Relaxed surfaces of Cs4SiTe4 (P-43n)

Miller indices refer to the conventional cell with roughly a = 14.9 Å. A slab's termination, or an adsorbate's site, needn't be the most stable one. Unless it was free, the lattice is the bulk crystal's, which may come from another functional.

A (100) slab (32 Cs, 8 Si and 32 Te atoms), relaxed in r2SCAN with the first 38 atoms held:
72
Lattice="15.257 0 0 0 15.257 0 0 0 32.5895" pbc="T T F"
Cs 2.286 6.292 12.515
Cs 12.971 8.965 12.515
Cs 13.221 1.337 12.765
Cs 9.918 5.339 12.768
Cs 5.339 9.918 12.768
Cs 2.036 13.92 12.765
Te 9.221 1.408 12.907
Te 6.036 13.849 12.907
Si 7.629 0 14.293
Te 6.221 1.593 15.68
Te 9.036 13.664 15.68
Cs 2.289 2.289 15.819
Cs 6.292 5.592 15.821
Cs 8.965 9.665 15.821
Cs 12.968 12.968 15.819
Cs 13.92 5.342 16.071
Cs 1.337 9.915 16.071
Te 2.428 6.221 16.515
Te 12.829 9.036 16.515
Te 13.797 1.46 16.647
Te 1.46 13.797 16.647
Te 10.056 6.036 16.7
Te 5.201 9.221 16.7
Cs 9.915 2.036 16.771
Cs 5.342 13.221 16.771
Si 0 0 18.108
Si 3.814 7.629 18.108
Si 11.443 7.629 18.108
Cs 5.342 2.036 19.444
Cs 9.915 13.221 19.444
Te 5.201 6.036 19.515
Te 10.056 9.221 19.515
Te 1.46 1.46 19.568
Te 13.797 13.797 19.568
Te 12.829 6.221 19.7
Te 2.428 9.036 19.7
Cs 1.337 5.342 20.144
Cs 13.92 9.915 20.144
Cs 2.017 1.295 8.348
Cs 5.364 5.574 8.299
Cs 9.893 9.683 8.299
Cs 13.24 13.962 8.348
Cs 12.991 6.088 8.53
Cs 2.266 9.169 8.53
Te 1.511 5.19 8.884
Te 13.746 10.067 8.884
Te 9.055 6.112 9.03
Te 6.202 9.145 9.03
Te 13.815 2.373 9.094
Te 1.442 12.884 9.094
Si 0.112 3.789 10.49
Si 7.629 7.629 10.467
Si 15.145 11.468 10.49
Cs 5.696 2.319 11.923
Te 1.721 2.427 11.915
Te 13.536 12.83 11.915
Cs 9.561 12.938 11.923
Te 6.153 6.186 11.952
Te 9.104 9.071 11.952
Te 13.935 5.169 12.077
Te 1.322 10.088 12.077
Cs 12.948 2.195 20.28
Cs 8.942 5.596 20.292
Cs 6.315 9.661 20.292
Cs 2.309 13.062 20.28
Te 9.054 1.599 20.57
Te 6.203 13.658 20.57
Si 7.629 0 21.979
Te 6.072 1.43 23.361
Te 9.185 13.827 23.361
Cs 9.545 2.077 24.323
Cs 5.712 13.18 24.323

A (100) slab (32 Cs, 8 Si and 32 Te atoms), relaxed in r2SCAN with the first 28 atoms held:
72
Lattice="15.257 0 0 0 15.257 0 0 0 31.637" pbc="T T F"
Cs 2.286 6.292 12.654
Cs 12.971 8.965 12.654
Cs 13.221 1.337 12.904
Cs 9.918 5.339 12.907
Cs 5.339 9.918 12.907
Cs 2.036 13.92 12.904
Te 9.221 1.408 13.046
Te 6.036 13.849 13.046
Si 7.629 0 14.432
Te 6.221 1.593 15.819
Te 9.036 13.664 15.819
Cs 2.289 2.289 15.957
Cs 6.292 5.592 15.96
Cs 8.965 9.665 15.96
Cs 12.968 12.968 15.957
Cs 13.92 5.342 16.21
Cs 1.337 9.915 16.21
Te 2.428 6.221 16.654
Te 12.829 9.036 16.654
Te 13.797 1.46 16.786
Te 10.056 6.036 16.838
Te 5.201 9.221 16.838
Te 1.46 13.797 16.786
Cs 9.915 2.036 16.91
Cs 5.342 13.221 16.91
Si 0 0 18.246
Si 3.814 7.629 18.246
Si 11.443 7.629 18.246
Cs 1.734 1.279 8.346
Cs 9.798 10.094 8.294
Te 9.229 13.811 8.292
Cs 5.288 5.492 8.413
Cs 12.99 13.775 8.352
Cs 2.201 9.064 8.62
Cs 12.957 6.261 8.671
Te 1.416 5.173 8.997
Te 9.015 6.063 9.111
Te 6.112 9.025 9.148
Te 13.838 10.037 9.086
Cs 9.778 2.042 9.218
Te 13.638 2.434 9.249
Te 1.569 12.85 9.216
Cs 5.834 12.854 9.22
Si 0.014 3.81 10.618
Si 7.616 7.571 10.584
Si 15.252 11.455 10.643
Cs 9.72 12.948 11.903
Te 1.64 2.403 11.984
Te 9.074 9.036 12.031
Cs 5.59 2.316 12.12
Te 6.147 6.123 12.077
Te 13.688 12.838 12.08
Te 13.893 5.194 12.237
Te 1.428 10.059 12.224
Cs 5.13 2.277 19.466
Cs 10.041 13.097 19.534
Te 1.419 1.507 19.703
Te 5.228 6.078 19.655
Te 10.029 9.173 19.664
Te 13.848 13.777 19.734
Te 12.832 6.191 19.817
Te 2.436 9.07 19.818
Cs 1.4 5.433 20.311
Cs 13.88 9.844 20.265
Cs 12.989 2.2 20.539
Cs 9.012 5.54 20.578
Cs 6.251 9.613 20.551
Cs 2.368 13.164 20.62
Te 9.131 1.419 20.702
Te 6.413 13.518 20.717
Si 7.192 0.345 21.722
Te 5.886 1.481 23.322

A (210) slab (64 Cs, 16 Si and 64 Te atoms), relaxed in r2SCAN with the first 103 atoms held:
144
Lattice="15.257 0 0 0 34.1157 0 0 0 34.5446" pbc="T T F"
Te 10.056 24.428 12.619
Te 1.46 7.476 12.714
Te 2.428 24.676 12.701
Te 13.849 33.214 12.72
Te 13.664 15.991 12.803
Si 7.629 10.235 12.967
Te 9.089 30.051 13.22
Cs 9.915 4.717 13.449
Cs 12.971 29.48 13.367
Cs 13.221 12.199 13.479
Cs 1.337 21.037 13.538
Cs 2.289 3.752 13.649
Te 9.221 12.104 13.606
Cs 5.592 13.473 13.904
Cs 8.965 20.925 13.874
Te 5.201 21.909 13.878
Te 13.797 4.864 14.02
Te 1.593 13.473 14.062
Te 12.829 21.827 14.125
Te 1.408 30.365 14.145
Te 6.221 3.939 14.334
Cs 5.339 29.68 14.332
Si 0 6.823 14.673
Si 0 15.352 14.673
Si 3.814 23.881 14.673
Si 11.443 23.881 14.673
Si 0 32.41 14.673
Te 6.221 9.707 15.011
Cs 5.339 18.082 15.013
Te 1.408 17.396 15.2
Te 12.829 25.935 15.22
Te 1.593 0.174 15.283
Te 13.797 8.782 15.326
Cs 5.592 0.173 15.442
Te 5.201 25.852 15.467
Cs 8.965 26.837 15.471
Te 9.221 1.542 15.739
Cs 2.289 9.894 15.696
Cs 1.337 26.725 15.807
Cs 13.221 1.447 15.866
Cs 9.915 8.929 15.896
Cs 12.971 18.281 15.978
Te 9.089 17.711 16.125
Si 7.629 3.412 16.378
Te 13.664 31.771 16.542
Te 1.46 6.17 16.632
Te 13.849 14.548 16.625
Te 2.428 23.086 16.644
Cs 9.665 31.898 16.637
Te 10.056 23.334 16.727
Cs 5.342 6.538 17.092
Cs 9.918 13.987 17.061
Te 9.036 5.364 17.183
Te 6.168 15.099 17.431
Cs 6.292 22.747 17.516
Cs 13.92 23.082 17.628
Cs 12.968 5.799 17.744
Cs 2.286 14.639 17.799
Te 6.036 31.315 17.911
Cs 2.036 31.473 17.911
Si 7.629 17.058 18.084
Cs 2.036 2.643 18.257
Te 6.036 2.801 18.258
Cs 2.286 19.477 18.369
Cs 12.968 28.316 18.425
Cs 13.92 11.034 18.54
Cs 6.292 11.369 18.652
Te 6.168 19.017 18.737
Te 9.036 28.752 18.986
Cs 9.918 20.129 19.108
Cs 5.342 27.577 19.077
Te 10.056 10.782 19.442
Cs 9.665 2.218 19.531
Te 2.428 11.029 19.524
Te 13.849 19.568 19.544
Te 1.46 27.946 19.537
Te 13.664 2.345 19.626
Si 7.629 30.704 19.79
Te 9.089 16.405 20.043
Cs 12.971 15.834 20.19
Cs 9.915 25.186 20.272
Cs 13.221 32.668 20.302
Cs 1.337 7.391 20.361
Te 9.221 32.574 20.429
Cs 2.289 24.222 20.472
Cs 8.965 7.279 20.697
Te 5.201 8.263 20.701
Cs 5.592 33.943 20.727
Te 13.797 25.334 20.843
Te 12.829 8.181 20.949
Te 1.593 33.942 20.885
Te 1.408 16.719 20.968
Cs 5.339 16.034 21.155
Te 6.221 24.409 21.157
Si 0 1.706 21.496
Si 3.814 10.235 21.496
Si 11.443 10.235 21.496
Si 0 18.764 21.496
Si 0 27.293 21.496
Te 6.221 30.176 21.834
Te 1.408 3.75 22.024
Te 12.829 12.289 22.043
Te 1.593 20.643 22.106
Cs 5.886 31.518 8.139
Te 9.3 31.22 9.32
Cs 9.417 11.401 9.961
Cs 9.737 27.626 10.363
Te 6.179 28.726 10.556
Te 6.055 10.919 11.119
Si 7.688 30.666 11.193
Cs 1.756 16.106 11.515
Te 6.222 32.67 11.733
Cs 2.301 32.955 11.72
Cs 13.051 7.728 11.773
Cs 13.976 24.574 11.914
Cs 6.126 25.06 11.87
Te 9.079 8.289 12.125
Cs 5.313 7.282 12.237
Cs 9.974 33.658 12.22
Te 13.76 29.254 22.109
Cs 5.591 20.773 22.154
Te 5.2 12.263 22.255
Cs 9.054 13.16 22.269
Cs 2.184 30.326 22.413
Cs 1.335 13.074 22.5
Cs 13.214 21.849 22.542
Te 9.259 21.978 22.551
Cs 13.127 4.603 22.725
Cs 9.863 29.478 22.658
Si 7.66 23.843 23.192
Te 13.84 0.967 23.447
Te 13.7 18.165 23.378
Te 2.42 9.515 23.473
Te 10.068 9.634 23.536
Te 1.417 26.662 23.476
Cs 5.305 26.796 23.945
Te 9.079 25.811 24.023
Cs 6.219 9.258 24.207
Cs 13.918 9.531 24.3
Cs 12.995 26.403 24.375
Cs 2.063 1.131 24.48
Cs 1.806 18.009 24.642
Te 6.095 23.157 25.046
Cs 9.471 22.693 26.19

A (211) slab (64 Cs, 16 Si and 64 Te atoms), relaxed in r2SCAN with the first 74 atoms held:
144
Lattice="21.5767 0 0 0 26.4259 0 0 0 31.7716" pbc="T T F"
Cs 16.006 10.533 12.447
Cs 5.571 23.746 12.447
Te 18.304 7.513 13.245
Te 3.273 20.726 13.245
Te 14.061 7.3 13.396
Te 7.516 20.513 13.396
Te 2.682 8.478 13.586
Te 18.895 21.691 13.586
Si 2.697 11.011 13.745
Si 18.88 24.224 13.745
Cs 19.192 1.724 13.769
Cs 2.385 14.937 13.769
Cs 7.551 1.322 14.057
Cs 14.025 1.322 14.057
Cs 7.551 14.535 14.057
Cs 14.025 14.535 14.057
Cs 2.385 0.916 14.341
Cs 19.192 14.129 14.341
Te 8.106 7.3 14.419
Te 13.47 20.513 14.419
Te 10.788 12.37 14.573
Te 10.788 25.583 14.573
Cs 0 5.726 14.679
Cs 0 18.939 14.679
Te 0.591 11.705 14.979
Te 4.673 11.943 15.037
Te 20.986 24.918 14.979
Te 16.904 25.156 15.037
Cs 4.723 5.541 15.119
Cs 16.854 18.754 15.119
Cs 11.283 5.032 15.173
Cs 10.294 18.245 15.173
Cs 16.359 5.541 15.976
Cs 5.217 18.754 15.976
Te 16.313 11.943 16.06
Te 5.264 25.156 16.06
Cs 13.126 9.725 16.292
Cs 8.451 22.938 16.292
Cs 19.239 9.436 16.496
Cs 2.338 22.649 16.496
Cs 7.956 10.533 16.577
Cs 13.621 23.746 16.577
Te 7.946 4.074 16.926
Si 8.091 6.606 16.86
Te 13.631 17.287 16.926
Si 13.485 19.819 16.86
Te 2.065 3.561 17.225
Te 19.512 3.561 17.225
Te 2.065 16.774 17.225
Te 19.512 16.774 17.225
Cs 2.832 9.436 17.353
Cs 18.744 22.649 17.353
Te 13.631 3.109 17.608
Te 7.946 16.322 17.608
Cs 10.294 1.137 17.927
Te 10.198 7.538 17.925
Cs 11.283 14.35 17.927
Te 11.379 20.751 17.925
Te 6.115 7.513 18.169
Te 15.461 20.726 18.169
Cs 0 0.44 18.417
Cs 16.854 0.916 18.39
Si 0 4.404 18.417
Te 0 6.933 18.417
Si 16.182 11.011 18.417
Cs 0 13.653 18.417
Cs 4.723 14.129 18.39
Si 0 17.617 18.417
Te 0 20.146 18.417
Si 5.394 24.224 18.417
Te 16.052 8.478 18.51
Te 5.525 21.691 18.51
Cs 5.217 1.724 18.675
Cs 16.359 14.937 18.675
Te 2.709 3.006 8.271
Te 18.868 16.219 8.271
Cs 10.941 0.826 8.602
Cs 10.636 14.039 8.602
Cs 21.178 0.722 9.083
Cs 5.879 1.035 9.133
Cs 0.399 13.935 9.083
Cs 15.698 14.248 9.133
Te 16.063 7.403 9.812
Te 5.513 20.616 9.812
Cs 19.133 5.288 10.172
Cs 2.444 18.501 10.172
Cs 13.284 4.935 10.474
Cs 2.953 6.085 10.462
Cs 8.293 18.148 10.474
Cs 18.623 19.298 10.462
Si 2.679 2.286 10.676
Si 18.898 15.499 10.676
Te 18.828 12.949 10.764
Te 2.749 26.162 10.764
Te 8.712 12.226 11.03
Te 12.853 12.289 10.965
Te 12.864 25.438 11.03
Te 8.723 25.501 10.965
Te 2.768 11.87 11.378
Te 18.808 25.083 11.378
Te 0.555 3.257 11.729
Te 21.022 16.47 11.729
Cs 20.993 10.005 11.832
Cs 0.584 23.218 11.832
Te 10.786 2.463 12.028
Te 4.666 3.146 11.995
Te 10.791 15.676 12.028
Te 16.911 16.359 11.995
Si 16.188 6.58 12.171
Cs 6.031 9.838 12.226
Si 10.776 13.147 12.17
Si 5.389 19.793 12.171
Cs 15.545 23.051 12.226
Si 10.801 26.36 12.17
Te 16.352 4.039 12.336
Cs 10.872 9.26 12.301
Te 5.225 17.252 12.336
Cs 10.705 22.473 12.301
Te 14.105 11.934 19.512
Te 7.471 25.147 19.512
Te 18.312 11.732 19.601
Te 3.265 24.944 19.601
Cs 13.236 6.107 19.876
Te 8.017 12.933 19.878
Cs 8.341 19.32 19.876
Te 13.56 26.146 19.878
Si 13.529 2.241 19.981
Si 8.048 15.454 19.981
Cs 3.078 5.717 20.151
Cs 18.499 18.93 20.151
Cs 18.434 5.589 20.29
Cs 3.143 18.802 20.29
Cs 8.565 5.382 20.417
Cs 13.012 18.595 20.417
Te 0.043 3.53 20.767
Te 21.533 16.743 20.767
Te 11.404 3.007 21.163
Te 10.172 16.22 21.163
Te 15.515 3.172 21.261
Te 6.062 16.385 21.261
Cs 16.089 10.105 21.98
Cs 5.488 23.318 21.98
Cs 13.479 0.881 23.365
Cs 8.098 14.094 23.365
